Relaxed point defects in Cu2CdSiTeS3 (Cm)

Each is one defect in a periodic cell, named by the atoms that it adds and removes. Nearby atoms may have rearranged, and its site needn't be the most stable one. Unless it was free, the lattice is the bulk crystal's, which may come from another functional.

One interstitial Te atom (Cd6Cu12S18Si6Te7, charge -1, atomic moments summing to 0.7 μB), relaxed in r2SCAN:
49
Lattice="3.8296 7.9383 -5.3157 -3.8296 7.9383 5.3157 8.1659 -3.9692 5.3187" pbc="T T T"
Te 3.491 4.79 -2.767
Te 3.619 8.076 -1.387
Cu 3.645 5.767 -0.284
S 4.692 3.848 -0.135
Cu 4.109 10.211 -0.055
Cu 7.956 6.143 -0.018
Cu 0.052 14.129 0.072
Cu 3.799 1.861 0.195
S 9.785 2.567 0.859
S 2.036 10.244 0.95
S 2.28 13.779 0.877
S 5.928 1.434 1.137
S 1.813 5.747 1.127
S 9.951 5.861 1.068
S 5.967 6.483 1.072
S 6.05 9.79 1.088
S 1.791 2.145 1.268
Cd 6.099 4.009 2.026
Si 2.004 12.04 2.165
Si 9.82 4.095 2.288
Cd 2.341 8.05 2.275
Si 5.986 -0.201 2.428
Si 1.932 3.991 2.382
Si 6.015 8.078 2.406
Cd 2.154 -0.132 2.506
Cd -1.645 10.518 3.474
S 8.151 4.034 3.653
S 4.319 -0.082 3.796
S 0.345 4.03 3.814
Te 3.95 3.971 3.836
Te -0.009 7.923 3.784
S 4.346 7.985 3.798
Te 7.965 0.087 3.864
Te 3.808 11.917 3.915
Te 7.886 8.003 4.052
Cu 4.168 1.776 5.142
Cu 8.135 -2.101 5.179
Cu 8.113 2.309 5.179
Cu 8.169 5.711 5.22
Cu 0.45 5.801 5.197
Cu 4.265 6.144 5.173
Cu 4.015 9.718 5.267
S 6.119 2.082 6.344
S 6.147 5.516 6.369
S 2.32 6.057 6.416
Si 6.096 3.788 7.604
Cd 6.341 -0.009 7.822
Cd 2.357 3.948 7.845
S 4.553 3.937 9.129

One interstitial Cd atom (Cd7Cu12S18Si6Te6, charge +2), loosely relaxed in r2SCAN:
49
Lattice="3.8296 7.9383 -5.3157 -3.8296 7.9383 5.3157 8.1659 -3.9692 5.3187" pbc="T T T"
Cd 2.121 5.435 -1.887
Te 3.678 8.04 -1.352
S 4.222 3.957 -1.321
Cu 0.053 1.71 -0.064
Cu 0.063 6.225 -0.054
Cu 7.987 6.199 -0.06
Cu 3.981 2.05 0.039
Cu -0.022 9.684 0.041
Cu 3.996 5.879 0.094
Cu 4.009 10.177 0.102
S 9.982 5.836 1.05
S 5.986 1.686 1.097
S 9.947 2.399 1.114
S 5.999 6.238 1.133
S 5.992 9.623 1.13
S 1.936 13.585 1.148
S 1.955 2.205 1.197
S 1.957 5.696 1.21
S 1.946 10.156 1.17
Si 9.884 4.163 2.348
Si 5.909 -0.039 2.36
Cd 6.129 3.965 2.375
Cd 2.169 -0.097 2.455
Si 1.915 3.944 2.503
Si 5.941 7.934 2.475
Cd 2.212 7.975 2.514
Si 1.957 11.879 2.451
Cd -1.741 10.405 3.425
S 4.31 -0.004 3.789
S 8.263 4.037 3.79
S 0.274 3.945 3.89
S 4.312 7.933 3.887
Te 7.875 -0.004 3.971
Te 3.901 3.94 3.992
Te -0.143 7.8 3.961
Te 3.909 11.914 3.994
Te 7.85 7.911 4.074
Cu 4.163 1.735 5.273
Cu 4.185 6.132 5.283
Cu 4.188 9.733 5.305
Cu 8.135 10.118 5.331
Cu 0.178 5.659 5.409
S 6.166 2.06 6.369
S 6.108 5.499 6.427
S 2.172 6.175 6.421
Si 6.06 3.735 7.661
Cd 2.313 3.921 7.707
Cd 6.289 -0.023 7.859
S 4.446 3.875 9.114

One interstitial Cd atom (Cd7Cu12S18Si6Te6, charge +1, atomic moments summing to 0.6 μB), relaxed in r2SCAN:
49
Lattice="3.8296 7.9383 -5.3157 -3.8296 7.9383 5.3157 8.1659 -3.9692 5.3187" pbc="T T T"
Cd 2.206 5.322 -1.927
Te 3.628 8.043 -1.321
S 4.473 3.987 -1.199
Cu 7.971 6.185 -0.059
Cu 3.954 2.06 0.023
Cu -0.02 14.095 0.048
Cu 4 5.889 0.108
Cu 0.003 9.676 0.055
Cu 4.023 10.192 0.112
S 5.934 1.686 1.108
S 9.935 2.412 1.109
S 9.969 5.832 1.068
S 5.991 9.616 1.148
S 1.927 2.215 1.174
S 1.944 5.688 1.206
S 6 6.239 1.164
S 1.97 10.173 1.204
S 1.965 13.581 1.163
Cd 2.05 -0.072 2.428
Si 5.797 -0.029 2.396
Cd 6.11 3.945 2.385
Si 9.851 4.147 2.361
Si 1.902 3.935 2.489
Si 5.951 7.934 2.501
Cd 2.227 7.958 2.5
Si 2.055 11.896 2.503
Cd -1.666 10.5 3.354
S 4.162 -0.01 3.78
S 8.241 4.016 3.804
Te 7.784 -0.021 3.87
S 0.263 3.939 3.88
Te -0.134 7.815 3.947
S 4.314 7.935 3.908
Te 3.876 3.941 4
Te 4.055 11.911 3.964
Te 7.86 7.92 4.106
Cu 8.189 -2.2 5.209
Cu 8.223 2.159 5.205
Cu 4.155 1.724 5.272
Cu 4.164 6.138 5.309
Cu 4.149 9.74 5.332
Cu 0.166 5.671 5.375
S 6.163 2.046 6.364
S 6.102 5.459 6.388
S 2.127 6.205 6.411
Si 6.076 3.735 7.653
Cd 2.423 3.957 7.664
Cd 6.279 -0.025 7.848
S 4.495 3.871 9.131

One interstitial Si atom (Cd6Cu12S18Si7Te6, charge +4), loosely relaxed in r2SCAN:
49
Lattice="3.8296 7.9383 -5.3157 -3.8296 7.9383 5.3157 8.1659 -3.9692 5.3187" pbc="T T T"
S 3.984 3.798 -1.774
Te 3.684 7.866 -1.306
Cu 4.476 10.025 -0.287
Cu 8.016 6.293 0.012
Cu 0.052 14.137 -0.034
Cu 0.009 1.728 0.054
Cu 3.991 2.088 0.125
Cu 3.942 6.075 0.47
S 10.01 2.48 1
S 1.88 5.506 1.02
S 5.983 1.725 1.106
S 1.977 2.168 1.122
S 9.966 5.777 1.128
S 2.013 13.678 1.061
S 6.023 6.27 1.201
S 6.079 9.7 1.227
S 1.9 10.06 1.291
Si 5.872 0.031 2.448
Cd 9.835 0.487 2.38
Si 1.962 3.875 2.443
Cd 6.172 3.971 2.395
Si 9.914 4.083 2.437
Si 0.062 9.869 2.445
Si 2.041 12.023 2.374
Cd 2.16 -0.006 2.494
Cd 2.502 7.424 2.495
Si 6.005 7.972 2.51
S 0.299 3.937 3.829
S 8.273 3.922 3.817
S 4.264 0.079 3.855
Te 0.029 7.842 3.939
S 4.377 8.128 3.934
Te 7.817 -0.101 3.995
Te 3.931 4.012 3.997
Te 3.836 12.036 4.033
Te 7.925 7.952 4.088
Cu 3.7 6.311 4.959
Cu 8.111 2.124 5.201
Cu 8.187 5.696 5.196
Cu 4.184 1.818 5.331
Cu 4.173 9.888 5.374
Cu 0.254 5.49 5.456
S 6.158 2.171 6.416
S 2.109 6.207 6.499
S 6.363 5.65 6.688
Cd 6.312 -0.019 7.783
Si 6.06 3.747 7.81
Cd 2.317 3.976 7.81
S 4.473 3.972 9.179

One interstitial Si atom (Cd6Cu12S18Si7Te6, charge +3, atomic moments summing to 0.7 μB), loosely relaxed in r2SCAN:
49
Lattice="3.8296 7.9383 -5.3157 -3.8296 7.9383 5.3157 8.1659 -3.9692 5.3187" pbc="T T T"
S 4.036 3.831 -1.773
Te 3.744 7.875 -1.316
Cu 3.994 2.117 -0.054
Cu 4.203 10.069 -0.056
Cu 8.022 6.269 0.041
Cu 0.094 9.695 -0.029
Cu 0.052 14.136 -0.01
Cu 0.023 1.753 0.051
Cu 3.954 6.049 0.436
S 9.993 2.449 1.031
S 5.948 1.731 1.111
S 2.009 2.188 1.102
S 1.886 5.543 1.055
S 2.029 13.683 1.069
S 9.983 5.761 1.155
S 6.026 6.246 1.228
S 6.053 9.673 1.213
S 2.15 10.139 1.171
Si 5.869 0.028 2.445
Cd 9.864 0.39 2.357
Si 1.964 3.88 2.439
Cd 6.189 3.949 2.432
Cd 2.437 7.586 2.44
Si 0.026 9.864 2.361
Si 2.084 11.998 2.351
Cd 2.181 0.009 2.453
Si 9.938 4.06 2.464
Si 6.001 7.965 2.522
S 0.316 3.907 3.837
S 4.261 0.047 3.859
S 8.298 3.953 3.859
Te -0.022 7.781 3.939
S 4.363 8.092 3.928
Te 7.813 -0.067 3.998
Te 3.924 3.988 3.992
Te 3.856 12.022 4.041
Te 7.93 7.948 4.095
Cu 3.796 6.269 5.026
Cu 8.096 2.146 5.233
Cu 4.165 1.798 5.32
Cu 0.254 5.524 5.412
Cu 4.15 9.854 5.375
S 6.126 2.162 6.433
S 2.118 6.21 6.494
S 6.17 5.634 6.597
Cd 6.332 -0.017 7.805
Si 6.024 3.791 7.782
Cd 2.321 3.964 7.798
S 4.456 3.971 9.195

S in place of one Cu atom (Cd6Cu11S19Si6Te6, charge +1), loosely relaxed in r2SCAN:
48
Lattice="3.8296 7.9383 -5.3157 -3.8296 7.9383 5.3157 8.1659 -3.9692 5.3187" pbc="T T T"
Cd 5.973 7.616 -2.93
S 4.088 4.006 -1.524
Te 3.661 8.002 -1.41
Cu 4.285 2.247 -0.112
Cu 3.905 5.813 -0.08
Cu 7.829 6.162 -0.131
Cu 4.004 10.164 -0.083
S 9.735 5.563 1.046
S 1.909 13.496 0.996
S 0.916 1.601 1.074
S 9.995 2.151 1.136
S 5.865 6.191 1.074
S 5.949 9.614 1.064
S 1.957 10.143 1.06
S 6.113 1.722 1.195
S 1.953 5.92 1.159
S 2.608 2.612 1.414
Si 9.815 3.917 2.37
Cd 6.141 4 2.42
Si 5.896 7.909 2.387
Si 1.886 11.847 2.364
Si 5.956 -0.011 2.507
Cd 2.081 8.082 2.544
Si 2.012 4.331 2.586
S 4.216 0.048 3.802
S 8.237 3.87 3.842
S 0.28 4.035 3.798
S 4.277 7.934 3.826
Te 7.892 7.883 3.882
Te 3.85 11.865 3.913
Te 3.945 4.122 4.146
Te -0.219 7.99 4.064
Te 7.834 -0.21 4.167
Cu 8.081 10.11 5.131
Cu 8.138 2.098 5.249
Cu 8.156 5.706 5.226
Cu 4.183 1.801 5.308
Cu 0.173 5.779 5.301
Cu 4.24 9.686 5.284
Cu 4.252 6.305 5.442
S 6.154 2.217 6.438
S 2.143 6.261 6.447
S 6.211 5.68 6.476
Cd 6.348 -0.154 7.585
Cd 2.294 3.934 7.648
Si 6.016 3.928 7.753
Cd 6.194 7.9 7.831
S 4.359 3.955 9.04

S in place of one Si atom (Cd6Cu12S19Si5Te6, charge +2), loosely relaxed in r2SCAN:
48
Lattice="3.8296 7.9383 -5.3157 -3.8296 7.9383 5.3157 8.1659 -3.9692 5.3187" pbc="T T T"
S 3.996 4.047 -1.576
Te 3.758 7.965 -1.336
Cu 4.15 2.341 -0.117
Cu 0.083 1.76 0.044
Cu 3.981 5.777 -0.048
Cu 0.029 9.7 -0.013
Cu 3.982 10.16 -0.026
Cu 0.08 14.114 -0.007
Cu 7.954 6.107 0.148
Cu 0.042 6.242 0.066
S 6.147 2.094 0.734
S 10.032 2.234 1.119
S 2.076 2.262 1.098
S 9.991 5.639 1.148
S 1.991 5.683 1.13
S 1.984 10.158 1.144
S 2.05 13.616 1.12
S 5.916 6.2 1.179
S 5.928 9.616 1.166
Cd 2.216 0.005 2.406
Si 1.934 3.955 2.429
Cd 6.208 3.951 2.4
Si 1.861 11.888 2.409
Si 9.951 3.933 2.458
Cd 2.162 7.93 2.476
Si 5.928 7.907 2.477
S 5.795 -0.051 2.791
S 0.267 3.932 3.781
S 8.312 3.957 3.854
S 4.293 7.896 3.88
Te 3.914 3.875 3.971
Te 7.899 7.935 4.018
Te 3.871 11.99 3.951
S 4.233 -0.033 4.141
Te -0.103 7.954 4.05
Te 7.822 0.024 4.18
Cu 4.317 9.809 5.156
Cu 0.265 5.677 5.262
Cu 4.196 6.042 5.304
Cu 4.16 1.797 5.485
S 2.211 5.997 6.258
S 6.166 2.269 6.513
S 6.185 5.669 6.461
Cd 6.296 -0.039 7.726
Cd 2.367 3.927 7.688
Cd 6.169 7.921 7.679
Si 6.101 3.984 7.821
S 4.439 3.985 9.188

S in place of one Si atom (Cd6Cu12S19Si5Te6, charge +1, atomic moments summing to 0.8 μB), loosely relaxed in r2SCAN:
48
Lattice="3.8296 7.9383 -5.3157 -3.8296 7.9383 5.3157 8.1659 -3.9692 5.3187" pbc="T T T"
S 4.039 4.05 -1.574
Te 3.762 7.942 -1.34
Cu 4.112 2.332 -0.097
Cu 0.065 1.756 0.041
Cu 3.984 5.768 -0.023
Cu 0.031 9.708 -0.002
Cu 3.984 10.12 -0.017
Cu 0.054 14.118 -0.007
Cu 0.046 6.223 0.062
Cu 7.954 6.103 0.153
S 6.082 2.01 0.824
S 2.056 2.248 1.102
S 10.006 2.233 1.122
S 1.992 5.681 1.146
S 1.988 10.177 1.144
S 2.037 13.628 1.1
S 9.984 5.639 1.159
S 5.917 6.202 1.183
S 5.935 9.623 1.159
Cd 2.233 -0.013 2.416
Si 1.93 3.946 2.434
Cd 6.22 3.933 2.38
Si 1.899 11.916 2.412
Si 9.948 3.928 2.464
Cd 2.156 7.947 2.476
Si 5.924 7.918 2.468
S 5.788 -0.06 2.781
S 0.274 3.914 3.795
S 8.31 3.958 3.864
S 4.293 7.932 3.867
Te 3.909 12.005 3.926
Te 3.921 3.877 3.953
Te 7.893 7.939 4.007
Te -0.097 7.963 4.043
S 4.234 -0.022 4.152
Te 7.832 0.014 4.161
Cu 4.224 6.062 5.241
Cu 4.248 9.828 5.196
Cu 0.263 5.676 5.267
Cu 4.162 1.813 5.474
S 2.239 5.987 6.216
S 6.166 2.273 6.508
S 6.176 5.676 6.457
Cd 6.309 -0.031 7.735
Cd 2.372 3.957 7.661
Cd 6.205 7.926 7.704
Si 6.11 3.99 7.819
S 4.439 3.984 9.174

Te in place of one Cu atom (Cd6Cu11S18Si6Te7, charge +3), loosely relaxed in r2SCAN:
48
Lattice="3.8296 7.9383 -5.3157 -3.8296 7.9383 5.3157 8.1659 -3.9692 5.3187" pbc="T T T"
S 4.086 4.029 -1.425
Te 3.693 8.025 -1.315
Te 0.551 1.127 -0.063
Cu 3.993 5.849 0.007
Cu 8.004 6.132 -0.002
Cu 0.126 6.168 0.027
Cu 0.027 9.677 -0.022
Cu 3.984 10.233 0.026
Cu 4.218 2.364 0.083
S 5.982 9.539 1.014
S 9.996 2.215 1.113
S 9.921 5.653 1.141
S 5.983 6.168 1.145
S 6.098 1.751 1.214
S 1.947 10.193 1.158
S 1.943 13.61 1.158
S 2.027 5.829 1.252
S 2.363 2.405 1.451
Si 9.911 3.91 2.447
Si 5.9 7.912 2.416
Si 5.951 0.001 2.47
Cd 6.124 4 2.51
Si 1.883 11.9 2.48
Cd 2.198 -0.123 2.583
Si 1.98 4.155 2.608
Cd 2.042 8.063 2.551
S 4.253 7.965 3.809
S 4.335 -0.025 3.881
S 8.288 3.903 3.852
S 0.257 4.073 3.893
Te 7.871 7.891 3.976
Te 3.888 11.89 3.973
Te 7.924 -0.059 4.076
Te -0.415 8.062 4.102
Te 3.907 4.046 4.17
Cu 8.17 10.126 5.246
Cu 4.234 1.739 5.288
Cu 0.141 5.836 5.337
Cu 4.259 6.292 5.33
Cu 4.218 9.698 5.295
S 6.233 2.164 6.343
S 6.184 5.694 6.428
S 2.164 6.347 6.357
Cd 1.923 3.98 7.281
Si 6.032 3.886 7.571
Cd 6.324 -0.023 7.754
Cd 6.332 7.933 7.76
S 4.171 3.642 8.649

Te in place of one Cu atom (Cd6Cu11S18Si6Te7, charge +1), loosely relaxed in r2SCAN:
48
Lattice="3.8296 7.9383 -5.3157 -3.8296 7.9383 5.3157 8.1659 -3.9692 5.3187" pbc="T T T"
Te 3.681 8.085 -1.571
S 4.182 4.034 -1.485
Cu 7.623 6.182 -0.362
Cu 3.907 5.875 -0.127
Cu 4.195 2.289 -0.015
Cu 4.032 10.147 -0.012
Cu 0.057 6.051 0.063
Te -0.327 2.014 0.982
S 5.835 6.196 1.038
S 5.992 9.576 1.038
S 1.945 13.577 1.033
S 9.968 2.022 1.123
S 1.966 10.142 1.056
S 6.103 1.728 1.187
S 9.224 5.401 1.2
S 2.024 5.78 1.202
S 2.318 2.415 1.311
Cd 2.266 -0.117 2.335
Si 1.937 11.868 2.345
Si 9.71 3.725 2.397
Cd 6.173 4.022 2.403
Si 5.945 7.897 2.368
Si 5.948 -0.01 2.458
Cd 2.171 8.007 2.501
Cd -1.751 11.742 2.466
Cd -1.603 4.135 2.572
Si 2.109 4.125 2.601
S 4.302 0.095 3.831
S 4.344 7.955 3.807
Te 3.92 11.865 3.825
S 8.22 3.77 3.923
Te 7.959 7.821 3.865
S 0.484 4.088 4.022
Te -0.13 8.031 4.026
Te 7.936 -0.068 4.06
Te 4.042 4.076 4.12
Cu 8.187 5.661 5.235
Cu 4.211 9.723 5.244
Cu 8.119 10.023 5.168
Cu 4.231 1.829 5.345
Cu 0.219 5.897 5.393
Cu 4.253 6.283 5.36
S 6.201 2.232 6.449
S 6.214 5.655 6.445
S 2.213 6.261 6.464
Cd 2.385 3.901 7.597
Si 6.093 3.935 7.754
S 4.427 3.874 9.042

Te in place of one Cu atom (Cd6Cu11S18Si6Te7, charge +2, atomic moments summing to 0.7 μB), loosely relaxed in r2SCAN:
48
Lattice="3.8296 7.9383 -5.3157 -3.8296 7.9383 5.3157 8.1659 -3.9692 5.3187" pbc="T T T"
Cd 5.974 7.803 -2.733
S 4.072 4.032 -1.44
Te 3.665 8.009 -1.295
Te 0.683 1.163 -0.09
Cu 4.198 2.343 0.043
Cu 3.99 5.827 0.029
Cu 8.001 6.138 0
Cu 0.119 6.192 0
Cu 0.023 9.678 -0.029
Cu 3.991 10.221 0.034
S 5.985 9.536 1.023
S 10.001 2.222 1.122
S 9.927 5.65 1.128
S 1.948 13.598 1.149
S 6.073 1.77 1.188
S 2.008 5.807 1.249
S 5.98 6.163 1.151
S 1.946 10.188 1.16
S 2.404 2.385 1.495
Si 9.903 3.931 2.438
Si 5.907 7.907 2.425
Si 5.922 0.035 2.463
Cd 6.1 3.995 2.518
Cd 2.099 8.047 2.537
Si 1.881 11.9 2.48
Si 1.98 4.145 2.62
S 8.273 3.93 3.84
S 4.279 7.967 3.836
S 4.302 -0.023 3.863
S 0.246 4.05 3.885
Te 7.881 7.888 3.974
Te 3.884 11.899 3.969
Te 7.87 -0.022 4.062
Te -0.368 8.019 4.084
Te 3.898 4.054 4.191
Cu 4.235 1.733 5.284
Cu 0.155 5.815 5.339
Cu 4.219 9.722 5.308
Cu 8.171 10.132 5.252
Cu 4.268 6.289 5.356
S 6.237 2.168 6.338
S 2.164 6.366 6.363
S 6.194 5.704 6.456
Cd 1.947 3.992 7.293
Si 6.028 3.882 7.576
Cd 6.317 -0.045 7.726
Cd 6.294 7.947 7.772
S 4.181 3.633 8.656

Te in place of one Cd atom (Cd5Cu12S18Si6Te7, charge +1, atomic moments summing to 0.8 μB), loosely relaxed in r2SCAN:
48
Lattice="3.8296 7.9383 -5.3157 -3.8296 7.9383 5.3157 8.1659 -3.9692 5.3187" pbc="T T T"
S 4.144 3.957 -1.453
Te 3.852 7.945 -1.442
Cu 0.023 1.734 0.043
Cu 4.069 2.213 0.033
Cu 4.068 5.786 0.011
Cu 0.036 6.166 -0.01
Cu 8.012 6.216 -0.041
Cu 0.041 9.744 0.012
Cu 4.066 10.13 -0.015
Cu 0.043 14.194 0.061
S 2 2.523 1.044
S 2.005 13.288 1.043
S 9.966 5.685 1.148
S 2.026 5.799 1.14
S 2.04 10.049 1.148
S 5.997 1.718 1.192
S 9.993 2.228 1.183
S 6.007 6.212 1.178
S 5.99 9.629 1.153
Te 1.712 -0.054 1.706
Si 9.9 3.969 2.44
Si 5.869 0.004 2.523
Cd 6.163 3.964 2.468
Si 1.975 4.101 2.49
Si 5.923 7.929 2.486
Si 1.976 11.73 2.516
Cd 2.179 7.916 2.563
S 0.296 3.986 3.825
S 4.247 0.028 3.881
S 8.324 3.986 3.879
S 4.312 7.929 3.917
Te 7.865 -0.006 4.035
Te 3.898 3.974 4.049
Te 7.902 7.972 4.019
Te 3.917 11.878 4.047
Te -0.162 7.935 4.073
Cu 0.228 5.711 5.345
Cu 4.208 1.738 5.361
Cu 4.2 6.148 5.359
Cu 4.2 9.699 5.381
S 6.183 2.263 6.45
S 6.192 5.691 6.474
S 2.155 6.249 6.481
Cd 6.316 0.021 7.741
Cd 2.274 3.97 7.677
Si 6.092 3.97 7.761
Cd 6.325 7.9 7.805
S 4.396 3.981 9.077

Te in place of one Si atom (Cd6Cu12S18Si5Te7, charge +1, atomic moments summing to 0.8 μB), loosely relaxed in r2SCAN:
48
Lattice="3.8296 7.9383 -5.3157 -3.8296 7.9383 5.3157 8.1659 -3.9692 5.3187" pbc="T T T"
S 4.093 4.034 -1.524
Te 3.692 7.94 -1.291
Cu 4.084 2.269 -0.098
Cu 0.062 1.798 0.031
Cu 3.974 5.751 0.004
Cu 0.021 6.209 0.015
Cu 0.041 9.729 0.005
Cu 3.963 10.135 -0.009
Cu 0.093 14.108 0.015
Cu 7.939 6.116 0.159
S 6.121 1.969 0.831
S 2.048 2.206 1.119
S 10.035 2.242 1.133
S 9.979 5.646 1.145
S 1.959 5.658 1.135
S 2.07 13.666 1.132
S 5.889 6.192 1.206
S 5.869 9.643 1.202
S 1.981 10.208 1.155
Te 5.642 -0.079 2.387
Si 1.913 3.925 2.417
Cd 6.226 3.958 2.409
Cd 2.179 7.942 2.423
Si 1.927 11.942 2.426
Cd 2.162 -0.001 2.538
Si 9.938 3.946 2.463
Si 5.915 7.918 2.48
S 0.259 3.897 3.778
Te 3.919 3.861 3.913
S 8.295 3.984 3.86
S 4.287 7.935 3.874
Te 3.924 12.014 3.937
Te -0.067 7.933 4.025
Te 7.892 7.951 4.006
Te 7.865 0.02 4.084
S 4.055 0.071 4.313
Cu 4.341 6.042 5.147
Cu 0.257 5.664 5.243
Cu 4.318 9.834 5.178
Cu 4.11 1.919 5.591
S 2.333 5.843 6.125
S 6.169 2.286 6.505
S 6.2 5.686 6.474
Cd 6.295 -0.03 7.711
Cd 6.287 7.939 7.726
Cd 2.421 3.902 7.761
Si 6.135 3.992 7.819
S 4.494 3.986 9.209

Cu in place of one S atom (Cd6Cu13S17Si6Te6, charge +1), loosely relaxed in r2SCAN:
48
Lattice="3.8296 7.9383 -5.3157 -3.8296 7.9383 5.3157 8.1659 -3.9692 5.3187" pbc="T T T"
S 4.085 3.998 -1.513
Te 3.885 7.942 -1.426
Cu 4.016 2.239 -0.076
Cu 3.967 5.792 -0.054
Cu 3.935 10.115 -0.097
Cu 0.023 9.725 0.002
Cu 0.055 14.116 0.019
Cu 7.904 5.836 0.367
S 5.967 1.71 1.038
S 1.96 2.324 1.043
S 1.968 5.72 1.099
S 1.985 10.158 1.13
S 10.019 2.243 1.152
S 9.993 5.684 1.164
S 5.886 6.2 1.194
S 5.866 9.641 1.152
S 2.013 13.641 1.15
Si 5.75 -0.068 2.283
Cd 6.283 3.892 2.418
Si 1.926 3.997 2.394
Cd 2.153 7.925 2.441
Si 1.867 11.902 2.385
Cd 2.505 0.26 2.466
Si 10.005 3.957 2.465
Si 5.927 7.938 2.486
Cu 4.207 -1.507 3.122
S 0.316 3.981 3.819
Te 3.935 3.845 3.904
S 8.368 3.978 3.872
S 4.28 7.963 3.862
Te 3.898 11.93 3.94
Te 7.649 0.026 3.961
Te -0.097 7.939 4.035
Te 7.9 7.953 4.007
Cu 4.306 6.076 5.159
Cu 8.157 -2.116 5.272
Cu 8.174 2.178 5.266
Cu 0.214 5.719 5.352
Cu 4.237 9.691 5.388
Cu 4.073 2.207 5.83
S 2.27 6.143 6.284
S 6.182 2.279 6.503
S 6.175 5.696 6.479
Cd 2.446 3.977 7.692
Cd 6.35 -0.001 7.768
Si 6.124 4 7.812
Cd 6.209 7.931 7.801
S 4.475 3.997 9.203

Cu in place of one S atom (Cd6Cu13S17Si6Te6, charge -1), loosely relaxed in r2SCAN:
48
Lattice="3.8296 7.9383 -5.3157 -3.8296 7.9383 5.3157 8.1659 -3.9692 5.3187" pbc="T T T"
S 4.111 4.023 -1.476
Te 3.928 7.928 -1.378
Te 7.718 4.299 -1.248
Cu 3.996 2.227 -0.061
Cu 3.932 10.165 -0.112
Cu 0.054 1.794 0.011
Cu 4 5.803 0.028
Cu 0.057 9.743 0.002
Cu 0.067 14.118 0.014
Cu 7.848 6.62 0.435
S 6.068 1.813 0.91
S 9.994 5.497 1.117
S 1.976 5.645 1.139
S 2.004 2.156 1.155
S 10.032 2.171 1.169
S 2.012 10.221 1.185
S 2.014 13.717 1.19
S 5.8 9.706 1.303
S 5.846 6.145 1.386
Si 5.723 -0.014 2.003
Si 1.868 3.889 2.412
Cd 2.161 7.918 2.421
Si 10.054 3.886 2.491
Si 1.953 11.984 2.454
Cd 6.178 3.819 2.599
Si 5.874 7.953 2.559
Cd 2.811 0.017 2.815
S 0.097 3.928 3.632
Te 7.666 -0.041 3.928
S 8.399 3.939 3.901
S 4.239 7.967 3.933
Te -0.126 7.942 3.965
Te 7.941 7.965 3.989
Cu 5.04 -0.056 4.084
Te 3.798 3.661 4.051
Cu 4.261 5.99 5.135
Cu 0.093 5.631 5.171
Cu 4.302 9.927 5.186
Cu 8.186 2.102 5.289
Cu 3.996 1.286 5.689
S 2.175 6.137 6.142
S 6.109 2.434 6.364
S 6.155 5.77 6.437
Cd 6.045 0.002 7.273
Si 6.092 4.047 7.741
Cd 2.293 4.101 7.772
Cd 6.282 7.928 7.804
S 4.446 3.995 9.131

Cu in place of one S atom (Cd6Cu13S17Si6Te6, charge -3), loosely relaxed in r2SCAN:
48
Lattice="3.8296 7.9383 -5.3157 -3.8296 7.9383 5.3157 8.1659 -3.9692 5.3187" pbc="T T T"
S 4.26 3.996 -1.422
Te 3.738 7.898 -1.346
Te 7.792 4.335 -1.202
Cu 6.941 6.668 -0.264
Cu 0.147 9.771 -0.078
Cu 3.984 10.144 -0.116
Cu 0.161 14.054 -0.101
Cu 0.122 1.804 0.019
Cu 4.014 5.776 0.023
Cu 0.165 6.091 0.008
Cu 4.109 2.266 0.09
S 6.178 1.809 1.043
S 10.146 2.18 1.091
S 10.11 5.519 1.105
S 2.074 13.597 1.115
S 2.048 2.268 1.174
S 2.041 10.171 1.222
S 2.063 5.669 1.274
S 5.719 6.106 1.519
S 5.594 9.727 1.556
Si 6.037 0.041 2.351
Si 10.01 3.908 2.412
Cd -1.631 11.918 2.427
Cd 2.239 7.917 2.532
Si 2.057 11.947 2.472
Cd 2.42 -0.029 2.63
Si 1.889 3.907 2.55
Cd 6.146 3.758 2.694
Si 5.856 7.913 2.694
S 0.165 3.961 3.764
Te 8.093 7.937 3.818
Te 8.094 -0.016 3.898
Cu 4.555 0.139 3.879
S 8.376 3.928 3.851
S 4.28 7.902 4.117
Te -0.014 7.994 4.106
Te 3.824 3.579 4.188
Cu 2.937 1.225 5.092
Cu 0.309 5.665 5.279
Cu 4.337 5.925 5.331
Cu 4.346 9.918 5.275
Cd 5.135 0.037 6.353
S 6.328 5.743 6.446
S 2.302 6.193 6.361
S 6.372 2.412 6.462
Si 6.294 4.017 7.759
Cd 2.451 4.155 7.898
S 4.627 3.993 9.154

Cu in place of one S atom (Cd6Cu13S17Si6Te6, charge -2, atomic moments summing to 0.6 μB), loosely relaxed in r2SCAN:
48
Lattice="3.8296 7.9383 -5.3157 -3.8296 7.9383 5.3157 8.1659 -3.9692 5.3187" pbc="T T T"
S 4.209 4.016 -1.433
Te 3.841 7.911 -1.328
Te 7.768 4.332 -1.193
Cu 7.019 6.667 -0.189
Cu 3.976 10.164 -0.084
Cu 0.141 14.076 -0.054
Cu 0.155 1.787 0.009
Cu 4.08 2.244 -0.002
Cu 4.028 5.773 0.041
Cu 0.168 6.092 0.005
Cu 0.119 9.777 -0.047
S 6.141 1.811 0.977
S 10.147 5.519 1.117
S 2.067 2.22 1.166
S 10.135 2.172 1.152
S 2.053 5.64 1.241
S 2.028 10.201 1.229
S 2.072 13.656 1.151
S 5.729 6.113 1.538
S 5.645 9.73 1.504
Si 5.931 0.005 2.166
Si 10.068 3.921 2.448
Si 1.892 3.888 2.526
Cd 2.222 7.91 2.493
Cd -1.769 11.914 2.527
Si 2.021 11.971 2.477
Cd 2.554 0.01 2.658
Cd 6.217 3.739 2.684
Si 5.844 7.936 2.691
S 0.159 3.927 3.728
Te 7.863 -0.021 3.92
S 8.431 3.938 3.884
Te 8.065 7.955 3.862
Cu 4.736 0.037 3.958
Te 3.857 3.613 4.145
S 4.254 7.935 4.095
Te -0.041 7.966 4.052
Cu 3.162 1.263 5.148
Cu 0.231 5.638 5.219
Cu 4.337 5.954 5.302
Cu 4.365 9.928 5.292
S 2.256 6.154 6.259
S 6.337 2.415 6.419
Cd 5.196 0 6.513
S 6.291 5.772 6.473
Si 6.242 4.013 7.739
Cd 2.411 4.164 7.883
S 4.586 3.989 9.141
